Relaxed structures from a DFT study of one added water molecule (whole or as two hydroxyls) in amorphous In-Ga oxide (In:Ga = 2:1)

They can include metastable forms and reference structures, such as a clean host or a free molecule. Learned potentials proposed many of the starting structures, and made any amorphous part.

A periodic cell (Ga24H2In48O109), relaxed in r2SCAN:
183
Lattice="13.2038 0 0 0 13.2038 0 0 0 13.2038" pbc="T T T"
O 11.019 2.957 0.047
O 2.878 7.379 0.009
O 12.177 0.414 0.09
In 4.059 5.476 0.068
O 13.176 5.65 0.101
In 2.421 1.494 0.19
In 7.566 5.56 0.242
In 5.508 2.448 0.469
O 9.712 5.258 0.581
Ga 4.754 10.788 0.581
O 5.841 4.439 0.825
In 12.362 10.123 0.841
O 2.943 10.364 0.767
Ga 12.339 2.036 1.049
In 10.498 12.724 1.046
O 12.051 8.139 1.134
Ga 1.897 11.861 1.139
In 10.226 7.256 1.287
O 3.574 2.739 1.431
O 8.376 2.915 1.416
Ga 2.794 8.619 1.373
O 6.236 0.819 1.563
In 0.034 6.501 1.937
O 6.742 6.553 1.996
O 2.703 0.052 2.075
O 3.782 5.388 2.12
O 7.5 9.407 2.105
O 0.534 11.166 2.093
O 10.934 10.986 2.162
In 9.992 4.045 2.338
O 5.348 11.133 2.276
O 8.79 12.694 2.387
O 11.789 0.614 2.539
O 1.369 8.05 2.484
O 11.931 3.124 2.608
O 11.37 5.907 2.619
Ga 2.773 3.8 2.749
In 7.963 1.369 2.844
Ga 5.647 5.221 2.758
O 3.945 8.53 2.819
In 8.971 10.66 2.893
Ga 7.691 7.743 3.004
In 4.88 13.017 2.956
O 1.369 5.198 3.085
O 9.521 8.035 3.125
O 1.418 2.495 3.177
O 8.802 5.379 3.493
O 6.536 3.838 3.646
In 3.019 6.755 3.644
In 12.512 12.083 3.571
Ga 2.166 0.931 3.715
O 9.51 2.412 3.844
Ga 11.135 1.605 4.005
In 5.236 9.776 3.992
H 3.086 11.076 4.048
O 6.451 0.695 4.249
In 0.081 3.834 4.165
O 4.925 6.164 4.233
O 3.882 1.045 4.322
In 0.651 8.928 4.296
O 3.702 3.762 4.367
In 10.444 6.503 4.49
O 3.841 11.5 4.487
O 6.844 8.251 4.58
O 12.39 10.327 4.557
In 5.405 2.51 4.808
O 1.052 13.088 4.761
Ga 7.95 4.525 4.931
O 9.583 10.504 4.882
O 12.153 7.821 5.044
O 6.708 11.04 5.007
O 11.344 13.134 5.045
O 12.055 5.17 5.238
O 1.82 7.315 5.256
O 12.171 2.424 5.37
Ga 11.069 9.343 5.484
O 1.922 10.014 5.467
Ga 5.638 6.989 5.676
Ga 6.889 12.748 5.677
O 4.613 8.561 5.771
O 9.491 5.146 5.929
In 7.915 9.523 5.936
O 8.511 0.373 5.977
O 7.37 3.061 6.021
O 1.281 4.339 6.086
O 7.058 5.848 6.128
O 9.655 8.075 6.079
In 2.454 11.963 6.229
In 3.313 4.306 6.308
In 0.218 6.374 6.289
In 10.026 12.173 6.395
In 12.801 0.667 6.475
Ga 2.98 8.925 6.542
In 11.032 3.971 6.744
O 4.798 2.846 6.864
O 4.602 5.802 6.993
O 11.199 10.301 7.101
Ga 8.329 1.871 7.18
O 5.998 13.142 7.281
O 3.03 0.48 7.382
O 8.487 11.068 7.352
O 10.112 2.31 7.525
In 8.768 6.608 7.462
O 0.751 12.319 7.49
O 3.311 10.519 7.552
Ga 4.667 1.156 7.721
In 6.23 4.44 7.697
O 7.586 8.465 7.781
O 0.496 1.906 7.905
Ga 0.918 3.665 7.876
O 2.504 7.774 7.89
O 11.347 12.986 7.913
O 12.642 4.691 7.991
O 12.961 7.39 8.008
O 10.104 5.103 8.398
O 2.568 4.245 8.518
In 9.702 9.57 8.461
O 7.479 3.057 8.627
In 12.56 11.203 8.56
O 8.386 0.593 8.731
In 3.727 6.329 8.849
O 7.41 5.786 8.925
In 7.273 11.956 8.879
In 1.59 0.451 9.036
O 9.985 7.659 9.207
Ga 1.128 7.981 9.165
O 5.764 10.464 9.161
Ga 3.949 10.669 9.215
In 10.473 1.205 9.291
In 11.697 6.155 9.284
Ga 6.769 8.883 9.421
O 4.869 1.667 9.518
O 0.657 9.732 9.586
O 5.017 4.806 9.698
O 5.243 7.659 9.692
O 11.14 10.364 9.847
In 8.83 4.435 9.88
O 8.28 10.299 9.912
O 3.135 12.301 9.923
In 7.146 1.7 10.146
In 3.579 3.301 10.339
O 0.207 12.346 10.347
O 2.414 7.035 10.369
O 1.835 2.023 10.466
Ga 6.343 6.132 10.533
O 12.138 1.488 10.627
O 13.004 7.195 10.619
O 9.278 2.536 10.655
O 3.32 9.855 10.744
O 6.586 12.906 10.688
O 7.534 7.854 10.845
O 10.247 12.856 10.8
O 12.948 4.364 10.94
O 10.281 5.805 11.043
In 4.529 0.092 11.091
Ga 9.358 7.479 11.069
In 12.309 9.101 11.099
In 1.672 11.056 11.236
Ga 0.235 2.613 11.253
In 9.666 10.785 11.432
O 7.51 4.897 11.475
H 9.739 0.07 11.582
In 4.096 8.134 11.553
Ga 12.096 12.989 11.559
In 1.191 5.869 11.651
O 2.821 4.538 11.913
O 10.389 8.764 11.913
O 4.085 1.866 12.128
O 6.952 1.881 12.235
O 5.422 6.553 12.157
In 11.449 4.832 12.488
O 0.523 9.803 12.466
O 11.359 11.348 12.588
In 9.026 2.438 12.731
O 1.958 12.686 12.706
O 9.126 0.36 12.909
O 5.328 9.309 12.905
O 8.126 10.968 12.876
O 5.063 12.342 12.893
In 7.132 12.866 12.95
O 0.63 2.495 13.14
O 8.552 7.456 13.196
In 7.324 9.077 13.179

A periodic cell (Ga24H2In48O109), relaxed in HSE06:
183
Lattice="13.2038 0 0 0 13.2038 0 0 0 13.2038" pbc="T T T"
O 2.907 7.401 0.042
O 8.571 7.457 0.006
O 12.139 0.427 0.055
O 11.015 2.977 0.062
In 4.058 5.487 0.082
O 13.173 5.678 0.06
In 2.441 1.483 0.209
In 7.579 5.567 0.259
In 5.524 2.462 0.465
O 9.712 5.253 0.595
Ga 4.778 10.781 0.611
O 5.85 4.451 0.826
In 12.346 10.112 0.818
O 2.965 10.365 0.799
Ga 12.347 2.02 1.028
In 10.506 12.715 1.015
O 12.016 8.141 1.143
Ga 1.907 11.856 1.131
In 10.215 7.228 1.33
O 3.582 2.748 1.428
O 8.379 2.877 1.385
Ga 2.793 8.627 1.409
O 6.231 0.829 1.553
In 0.057 6.505 1.895
O 6.798 6.532 2.048
O 7.609 9.424 2.045
O 0.514 11.18 2.042
O 2.711 0.047 2.066
O 3.798 5.393 2.132
O 10.921 10.984 2.117
In 10.018 3.959 2.29
O 5.341 11.128 2.321
O 8.783 12.692 2.327
O 11.818 0.568 2.522
O 1.352 8.046 2.5
O 11.959 3.082 2.593
O 11.426 5.875 2.582
In 7.972 1.347 2.816
Ga 2.789 3.793 2.761
Ga 5.645 5.243 2.784
O 3.914 8.537 2.87
In 8.99 10.705 2.886
In 4.912 13.029 2.945
Ga 7.666 7.815 3.006
O 1.372 5.172 3.057
O 1.452 2.48 3.207
O 9.503 7.922 3.203
O 8.905 5.221 3.511
In 12.535 12.051 3.562
Ga 2.188 0.906 3.717
O 6.523 3.871 3.678
In 3.001 6.742 3.654
O 9.544 2.323 3.786
Ga 11.171 1.557 3.986
H 3.02 11.097 4.033
In 5.167 9.799 4.059
O 6.473 0.716 4.246
In 0.096 3.804 4.153
O 4.906 6.193 4.25
O 3.913 1.044 4.291
In 0.62 8.864 4.348
O 3.708 3.768 4.386
In 10.503 6.412 4.429
O 12.351 10.251 4.45
O 3.767 11.488 4.501
O 6.813 8.309 4.575
In 5.411 2.522 4.802
O 1.073 13.06 4.754
Ga 7.96 4.544 4.949
O 9.546 10.516 4.861
O 11.379 13.096 5.04
O 12.063 7.791 5.099
O 6.64 11.07 5.06
O 12.068 5.114 5.232
O 1.752 7.254 5.231
O 12.18 2.396 5.35
Ga 11.032 9.365 5.48
O 1.858 9.977 5.542
Ga 5.627 7.005 5.697
Ga 6.889 12.778 5.692
O 4.581 8.562 5.795
O 8.519 0.38 5.997
O 7.412 3.087 6.034
O 9.508 5.285 5.962
In 7.856 9.569 5.971
O 1.293 4.336 6.095
O 7.045 5.854 6.121
In 2.435 11.947 6.246
In 3.319 4.304 6.326
In 0.193 6.333 6.304
O 9.624 8.302 6.349
In 10.037 12.191 6.397
In 12.802 0.675 6.478
Ga 2.978 8.951 6.6
In 11 4.006 6.759
O 4.814 2.847 6.855
O 4.6 5.796 7.015
O 11.256 10.397 7.051
Ga 8.335 1.881 7.191
O 8.499 11.086 7.348
O 6.02 13.178 7.297
O 3.052 0.459 7.389
O 10.11 2.342 7.531
In 8.724 6.659 7.488
O 0.755 12.342 7.497
O 3.324 10.537 7.581
Ga 4.673 1.166 7.732
In 6.229 4.454 7.707
O 7.39 8.424 7.729
O 0.524 1.905 7.89
Ga 0.912 3.666 7.872
O 2.496 7.758 7.894
O 11.352 13.026 7.909
O 12.628 4.687 7.987
O 12.956 7.371 8.002
O 10.082 5.109 8.417
In 9.757 9.553 8.371
O 2.56 4.242 8.522
O 7.462 3.066 8.636
In 12.573 11.226 8.556
O 8.391 0.61 8.743
O 7.394 5.792 8.938
In 3.732 6.341 8.869
In 7.3 11.954 8.884
In 1.613 0.459 9.027
O 9.939 7.66 9.204
Ga 1.116 7.97 9.162
O 5.773 10.489 9.205
Ga 3.964 10.688 9.246
In 10.473 1.222 9.288
In 11.665 6.176 9.268
Ga 6.762 8.888 9.412
O 4.856 1.683 9.527
O 0.657 9.725 9.573
O 5.005 4.815 9.707
O 5.223 7.666 9.733
O 8.319 10.271 9.836
O 11.158 10.342 9.797
In 8.813 4.45 9.893
O 3.148 12.312 9.945
In 7.139 1.706 10.138
In 3.572 3.31 10.341
O 0.219 12.346 10.341
O 2.397 7.03 10.371
O 1.84 2.026 10.452
O 12.137 1.481 10.615
Ga 6.325 6.144 10.552
O 12.987 7.185 10.595
O 9.276 2.556 10.652
O 6.58 12.921 10.667
O 3.316 9.861 10.761
O 10.249 12.85 10.771
O 7.527 7.886 10.865
O 12.949 4.336 10.955
O 10.283 5.815 11.047
In 4.536 0.099 11.107
Ga 9.352 7.487 11.064
In 12.314 9.097 11.073
In 1.666 11.056 11.234
Ga 0.241 2.589 11.252
In 9.683 10.77 11.369
O 7.515 4.938 11.485
Ga 12.089 12.978 11.536
H 9.743 0.046 11.555
In 1.18 5.836 11.609
In 4.097 8.151 11.586
O 2.834 4.553 11.915
O 10.395 8.775 11.872
O 4.09 1.856 12.144
O 6.952 1.88 12.221
O 5.405 6.559 12.17
O 0.504 9.808 12.444
In 11.445 4.843 12.483
O 11.358 11.345 12.554
In 9.037 2.41 12.712
O 1.975 12.681 12.705
O 8.121 10.968 12.775
O 9.13 0.345 12.877
O 5.355 9.305 12.939
O 5.099 12.315 12.889
In 7.146 12.86 12.905
O 0.645 2.453 13.134
In 7.36 9.084 13.12

A periodic cell (Ga24H2In48O109), relaxed in r2SCAN:
183
Lattice="13.2038 0 0 0 13.2038 0 0 0 13.2038" pbc="T T T"
O 12.092 0.404 0.057
In 2.386 1.501 0.078
O 11.002 3.026 0.062
In 4.086 5.546 0.055
O 0.068 5.657 0.106
In 7.27 9.107 0.106
O 8.396 7.465 0.227
In 7.645 5.438 0.336
O 8.884 0.65 0.438
In 5.485 2.478 0.359
O 9.94 5.474 0.477
Ga 4.713 10.875 0.566
O 2.924 10.375 0.728
O 5.763 4.445 0.783
In 12.439 10.183 0.897
Ga 12.298 2.02 1.005
In 10.31 7.451 1.078
O 12.191 8.181 1.106
In 10.466 12.645 1.083
O 8.3 3.444 1.16
Ga 1.914 11.871 1.193
O 3.55 2.697 1.336
Ga 2.852 8.624 1.303
O 6.199 0.913 1.555
In 0.08 6.532 1.937
O 6.624 6.527 2.026
O 2.695 0.13 2.051
O 3.769 5.359 2.14
In 10.069 4.198 2.197
O 0.606 11.153 2.231
O 7.281 9.368 2.285
O 11.055 10.966 2.304
O 5.087 11.185 2.352
O 11.785 0.652 2.495
O 1.45 8.089 2.468
In 8.06 1.212 2.559
O 11.965 3.172 2.577
O 11.413 5.972 2.621
O 8.864 12.495 2.642
Ga 2.836 3.727 2.698
O 4.097 8.378 2.653
Ga 5.595 5.187 2.751
O 9.585 8.252 2.935
In 9.042 10.45 2.908
In 4.825 13.139 2.88
Ga 7.849 7.497 2.999
O 1.434 5.219 3.12
O 1.48 2.496 3.252
O 8.805 5.699 3.44
O 9.474 2.433 3.497
O 6.664 3.978 3.647
In 2.998 6.822 3.608
In 12.452 12.148 3.613
Ga 2.107 0.861 3.749
In 5.486 9.58 3.728
Ga 11.103 1.679 3.922
In 0.106 3.869 4.131
O 6.394 0.664 4.184
O 3.9 3.264 4.203
In 0.848 9.215 4.192
O 4.723 5.899 4.43
In 10.591 6.586 4.461
O 3.616 0.195 4.595
O 6.965 8.062 4.587
O 12.562 10.51 4.841
O 0.853 13.183 4.768
In 5.799 2.534 4.865
Ga 8.04 4.636 4.881
O 12.281 7.969 4.925
O 9.624 10.45 4.915
O 11.245 0.041 5.024
O 2.457 10.29 5.012
O 6.64 10.968 4.988
O 12.199 5.268 5.236
O 1.907 7.579 5.25
O 12.112 2.515 5.314
Ga 11.113 9.362 5.492
O 4.694 8.559 5.626
Ga 6.863 12.698 5.62
Ga 5.666 6.959 5.663
O 9.619 5.107 5.798
O 8.47 0.361 5.928
O 7.589 3.055 5.91
In 3.585 4.414 5.921
In 7.914 9.489 5.919
O 1.539 4.475 6.022
O 9.734 7.988 5.982
O 7.107 5.811 6.146
In 2.484 12.158 6.13
In 0.365 6.474 6.224
H 0.078 10.216 6.251
Ga 3.063 9.073 6.401
In 9.999 12.176 6.362
In 12.721 0.753 6.488
In 11.133 3.982 6.74
O 4.927 2.927 6.803
O 4.671 5.839 7.021
O 0.554 9.788 7.014
Ga 8.42 1.873 7.135
O 11.125 10.303 7.126
O 5.968 13.155 7.215
H 0.074 8.947 7.253
O 8.434 11.079 7.304
O 3.028 0.631 7.404
In 8.854 6.598 7.413
O 3.372 10.673 7.413
O 10.198 2.29 7.532
O 0.763 12.451 7.47
Ga 4.693 1.23 7.672
O 0.522 2.046 7.826
Ga 1.099 3.769 7.79
In 6.252 4.507 7.793
O 7.689 8.47 7.78
O 12.798 4.804 7.878
O 2.67 7.971 7.889
O 11.334 12.954 7.89
O 13.1 7.487 7.973
O 10.196 5.121 8.33
O 7.548 3.084 8.549
In 9.689 9.622 8.489
O 2.625 4.346 8.631
In 12.617 11.211 8.563
O 8.362 0.592 8.674
In 3.749 6.352 8.82
In 7.233 11.965 8.812
O 7.519 5.822 8.934
In 1.564 0.536 8.997
O 10.088 7.683 9.131
O 5.755 10.455 9.095
Ga 3.929 10.704 9.124
In 11.813 6.171 9.23
Ga 1.271 8.091 9.174
In 10.418 1.11 9.327
Ga 6.802 8.893 9.408
O 4.935 1.722 9.471
O 5.1 4.85 9.715
O 5.314 7.673 9.668
O 0.678 9.761 9.709
In 8.905 4.456 9.855
O 8.266 10.333 9.913
O 11.165 10.344 9.888
O 3.124 12.337 9.882
In 7.155 1.73 10.071
In 3.601 3.352 10.32
O 2.47 7.089 10.341
O 0.173 12.398 10.352
O 1.853 2.036 10.477
O 12.126 1.563 10.571
O 9.257 2.541 10.614
Ga 6.421 6.173 10.575
O 13.046 7.216 10.609
O 6.588 12.904 10.637
O 3.332 9.9 10.68
O 7.617 7.85 10.824
O 13 4.417 10.894
O 10.346 5.795 10.944
Ga 9.429 7.469 10.928
O 10.214 12.895 10.898
In 4.537 0.111 11.02
Ga 0.239 2.651 11.193
In 12.316 9.095 11.165
In 1.665 11.111 11.224
In 9.666 10.885 11.413
O 7.585 4.935 11.495
In 4.141 8.195 11.493
Ga 11.987 13.077 11.504
In 1.256 5.919 11.637
O 2.86 4.571 11.911
O 4.084 1.877 12.046
O 10.377 8.659 11.981
O 5.429 6.633 12.136
O 6.96 1.85 12.166
In 11.544 4.875 12.434
O 0.528 9.881 12.492
In 9.039 2.481 12.672
O 11.24 11.273 12.741
O 1.951 12.677 12.742
In 7.159 12.894 12.814
O 5.314 9.409 12.89
O 8.132 11.005 12.927
O 5.073 12.423 12.892
O 0.586 2.49 13.094
O 2.876 7.396 13.142

A periodic cell (Ga24H2In48O109), relaxed in HSE06:
183
Lattice="13.2038 0 0 0 13.2038 0 0 0 13.2038" pbc="T T T"
In 2.362 1.493 0.114
In 4.088 5.576 0.062
O 0.119 5.715 0.113
O 8.305 7.491 0.131
In 7.211 9.161 0.177
In 7.582 5.497 0.283
In 5.429 2.481 0.384
O 8.833 0.676 0.487
O 10.173 5.641 0.582
Ga 4.679 10.915 0.569
O 2.901 10.399 0.745
O 5.74 4.444 0.782
In 10.251 7.672 0.814
Ga 12.214 1.945 0.899
O 8.367 3.668 1.036
In 12.414 10.187 0.956
In 10.396 12.59 1.108
O 12.15 8.197 1.247
Ga 1.88 11.883 1.208
Ga 2.881 8.644 1.308
O 3.487 2.727 1.35
O 6.142 0.961 1.625
In 0.065 6.569 1.939
O 6.663 6.513 2.043
O 2.631 0.162 2.06
O 3.779 5.382 2.142
In 10.064 4.24 2.171
O 7.292 9.37 2.309
O 0.604 11.141 2.259
O 11.727 0.559 2.449
O 11.083 10.959 2.415
O 5.069 11.209 2.358
O 11.868 3.035 2.462
O 1.469 8.106 2.459
In 8.006 1.046 2.647
O 8.781 12.36 2.586
Ga 2.791 3.76 2.73
Ga 5.599 5.188 2.747
O 4.115 8.404 2.662
O 9.611 8.216 2.8
O 11.716 5.61 2.92
In 9.103 10.361 2.935
In 4.764 13.145 2.911
Ga 7.917 7.436 3.02
O 1.453 5.245 3.152
O 1.425 2.576 3.327
O 9.411 2.356 3.396
O 8.884 5.699 3.461
In 3.016 6.841 3.587
In 12.438 12.131 3.646
O 6.676 4.002 3.658
In 5.534 9.579 3.711
Ga 2.041 0.923 3.76
Ga 11.064 1.652 3.846
In 13.087 4.002 3.951
O 6.355 0.634 4.224
O 3.927 3.288 4.187
In 0.88 9.249 4.172
O 4.731 5.923 4.428
In 10.687 6.509 4.523
O 3.552 0.23 4.584
O 7.018 8.052 4.583
O 0.816 13.198 4.762
In 5.814 2.543 4.851
Ga 8.069 4.617 4.885
O 12.322 7.961 4.901
O 9.634 10.398 4.941
O 12.592 10.497 4.885
O 11.226 0.041 5.023
O 2.463 10.317 5.037
O 6.635 10.95 5.017
O 12.046 2.545 5.215
O 1.967 7.647 5.215
O 12.279 5.267 5.453
Ga 11.142 9.328 5.51
O 4.751 8.572 5.629
Ga 5.699 6.958 5.658
Ga 6.855 12.673 5.656
O 9.659 5.034 5.785
O 8.467 0.334 5.931
O 7.602 3.021 5.882
In 3.63 4.448 5.881
In 7.919 9.489 5.926
O 9.784 7.928 5.956
O 7.136 5.797 6.133
In 2.478 12.161 6.135
O 1.644 4.647 6.177
In 0.495 6.526 6.211
H 0.078 10.192 6.263
In 12.72 0.788 6.44
Ga 3.114 9.084 6.395
In 10.007 12.164 6.37
O 4.935 2.929 6.786
In 11.168 3.953 6.791
O 4.708 5.839 7.028
Ga 8.412 1.859 7.128
O 0.529 9.783 7.052
O 11.119 10.287 7.141
O 5.981 13.158 7.243
H 0.068 8.941 7.275
O 8.437 11.079 7.308
O 3.079 0.582 7.413
In 8.876 6.577 7.391
O 3.38 10.673 7.428
O 10.18 2.282 7.544
O 0.758 12.463 7.455
Ga 4.713 1.247 7.68
O 0.631 2.043 7.698
Ga 1.134 3.8 7.824
In 6.253 4.507 7.798
O 7.722 8.464 7.761
O 2.685 7.96 7.869
O 11.342 12.961 7.871
O 13.156 7.409 7.983
O 12.745 4.62 8.076
O 10.179 5.131 8.323
O 7.523 3.057 8.529
In 9.698 9.618 8.502
In 12.618 11.225 8.556
O 8.355 0.578 8.684
O 2.611 4.384 8.75
In 3.746 6.338 8.815
In 7.232 11.959 8.819
In 1.588 0.553 8.945
O 7.533 5.799 8.901
O 10.134 7.683 9.105
O 5.765 10.448 9.1
Ga 3.936 10.715 9.138
In 11.838 6.13 9.233
Ga 1.294 8.095 9.165
In 10.388 1.103 9.304
Ga 6.799 8.875 9.371
O 4.927 1.745 9.483
O 5.114 4.859 9.714
O 5.304 7.676 9.66
O 0.68 9.758 9.714
In 8.906 4.434 9.835
O 8.287 10.344 9.9
O 11.166 10.352 9.914
O 3.131 12.344 9.899
In 7.143 1.731 10.073
In 3.603 3.371 10.347
O 2.484 7.11 10.34
O 0.193 12.42 10.322
O 1.849 2.046 10.421
O 12.136 1.624 10.483
Ga 6.425 6.178 10.545
O 9.198 2.514 10.612
O 13.048 7.212 10.609
O 6.564 12.925 10.629
O 7.638 7.817 10.723
O 3.326 9.913 10.692
O 10.348 5.745 10.931
Ga 9.431 7.413 10.854
O 10.282 12.884 10.885
In 4.523 0.142 11.023
O 13.041 4.443 10.952
In 12.318 9.082 11.134
Ga 0.261 2.679 11.155
In 1.657 11.125 11.224
In 9.636 10.925 11.4
Ga 12.041 13.193 11.407
O 7.598 4.962 11.463
In 4.153 8.205 11.484
In 1.28 5.935 11.629
O 2.88 4.598 11.927
O 10.416 8.532 11.957
O 4.043 1.88 12.068
O 5.442 6.639 12.129
O 6.917 1.857 12.187
In 11.586 4.906 12.454
O 0.411 9.987 12.481
In 9.002 2.493 12.678
O 8.016 11.02 12.836
O 1.929 12.676 12.755
In 7.128 12.92 12.808
O 5.268 9.424 12.926
O 5.055 12.458 12.897
O 0.544 2.403 13.048
O 10.935 11.057 12.97
O 10.995 3.011 13.128
O 2.912 7.431 13.14
O 12.032 0.297 13.2
